Relaxed surfaces of SnGeO4 (I41md)

Miller indices refer to the conventional cell with roughly a = 6.5 Å, c = 6.0 Å. A slab's termination, or an adsorbate's site, needn't be the most stable one. Unless it was free, the lattice is the bulk crystal's, which may come from another functional.

A (110) slab (4 Ge, 16 O and 4 Sn atoms), relaxed in r2SCAN:
24
Lattice="5.5125 0 0 -2.1665 5.0689 0 0 0 22.9698" pbc="T T F"
O 4.268 0.964 7.015
O 0.246 3.262 7.087
Sn 0.676 5.003 7.968
Ge -0.965 2.397 8.09
O 2.816 1.902 8.741
O -1.067 4.286 8.92
O 0.021 1.686 9.488
O 1.837 4.395 9.494
Sn 1.726 2.521 10.326
Ge -2.104 5.02 10.325
O 1.582 0.679 11.219
O 3.362 3.366 11.186
O 4.338 0.679 11.751
O 0.605 3.366 11.784
Sn -1.03 2.521 12.643
Ge 0.652 5.02 12.645
O 2.777 1.686 13.482
O -0.92 4.395 13.475
O 1.689 4.286 14.049
O 0.06 1.902 14.228
Ge 1.791 2.397 14.88
Sn -2.08 5.003 15.002
O 3.003 3.262 15.882
O 1.511 0.964 15.954

A (110) slab with H added as an adsorbate (4 Ge, 1 H, 16 O and 4 Sn atoms, net moment 0.8 μB), relaxed in r2SCAN with the first 14 atoms held:
25
Lattice="5.5125 0 0 -2.1665 5.0689 0 0 0 22.9698" pbc="T T F"
O 4.268 0.964 5.765
O 0.246 3.262 5.837
Sn 0.676 5.003 6.718
Ge -0.965 2.397 6.84
O 2.816 1.902 7.491
O -1.067 4.286 7.67
O 0.021 1.686 8.238
O 1.837 4.395 8.244
Sn 1.726 2.521 9.076
Ge -2.104 5.02 9.075
O 3.362 3.366 9.936
O 1.582 0.679 9.969
O 4.338 0.679 10.501
O 0.605 3.366 10.534
Sn -1.014 2.537 11.408
Ge 0.622 5.02 11.372
O 2.814 1.668 12.199
O -0.944 4.408 12.294
O 1.699 4.23 12.723
O 0.143 1.93 13.014
Ge 1.815 2.484 13.47
Sn 3.308 5.029 13.88
O 1.816 0.876 14.585
O 2.949 3.157 14.648
H 2.011 1.111 15.499

A (110) slab with H added as an adsorbate (4 Ge, 1 H, 16 O and 4 Sn atoms, net moment 0.8 μB), relaxed in r2SCAN with the first 14 atoms held:
25
Lattice="5.5125 0 0 -2.1665 5.0689 0 0 0 22.9698" pbc="T T F"
O 4.268 0.964 5.765
O 0.246 3.262 5.837
Sn 0.676 5.003 6.718
Ge -0.965 2.397 6.84
O 2.816 1.902 7.491
O -1.067 4.286 7.67
O 0.021 1.686 8.238
O 1.837 4.395 8.244
Sn 1.726 2.521 9.076
Ge -2.104 5.02 9.075
O 3.362 3.366 9.936
O 1.582 0.679 9.969
O 4.338 0.679 10.501
O 0.605 3.366 10.534
Sn -1.014 2.535 11.411
Ge 0.616 5.025 11.366
O 2.812 1.667 12.202
O -0.945 4.414 12.278
O 1.668 4.247 12.75
O 0.156 1.931 13
Ge 1.824 2.501 13.479
Sn 3.327 5.035 13.856
O 3.065 3.147 14.569
O 1.668 1.025 14.686
H 2.456 0.839 15.212

A (110) slab (4 Ge, 16 O and 4 Sn atoms), relaxed in HSE06+D4 with the first 14 atoms held:
24
Lattice="5.5125 0 0 -2.1665 5.0689 0 0 0 22.9698" pbc="T T F"
O 4.268 0.964 5.765
O 0.246 3.262 5.837
Sn 0.676 5.003 6.718
Ge -0.965 2.397 6.84
O 2.816 1.902 7.491
O -1.067 4.286 7.67
O 0.021 1.686 8.238
O 1.837 4.395 8.244
Sn 1.726 2.521 9.076
Ge -2.104 5.02 9.075
O 3.362 3.366 9.936
O 1.582 0.679 9.969
O 4.338 0.679 10.501
O 0.605 3.366 10.534
Sn -1.028 2.519 11.375
Ge 0.652 5.021 11.381
O 2.778 1.688 12.204
O -0.916 4.389 12.202
O 1.687 4.29 12.773
O 0.064 1.899 12.941
Ge 1.789 2.398 13.59
Sn -2.08 5.003 13.707
O 2.995 3.271 14.582
O 1.5 0.965 14.653

A (110) slab with H added as an adsorbate (4 Ge, 1 H, 16 O and 4 Sn atoms, net moment 1 μB), relaxed in HSE06+D4 with the first 14 atoms held:
25
Lattice="5.5125 0 0 -2.1665 5.0689 0 0 0 22.9698" pbc="T T F"
O 4.268 0.964 5.765
O 0.246 3.262 5.837
Sn 0.676 5.003 6.718
Ge -0.965 2.397 6.84
O 2.816 1.902 7.491
O -1.067 4.286 7.67
O 0.021 1.686 8.238
O 1.837 4.395 8.244
Sn 1.726 2.521 9.076
Ge -2.104 5.02 9.075
O 3.362 3.366 9.936
O 1.582 0.679 9.969
O 4.338 0.679 10.501
O 0.605 3.366 10.534
Sn -1.01 2.535 11.392
Ge 0.623 5.018 11.367
O 2.819 1.67 12.163
O -0.942 4.403 12.27
O 1.697 4.228 12.693
O 0.159 1.926 12.962
Ge 1.817 2.48 13.426
Sn 3.303 5.028 13.848
O 1.806 0.896 14.535
O 2.965 3.151 14.581
H 2.071 1.107 15.433
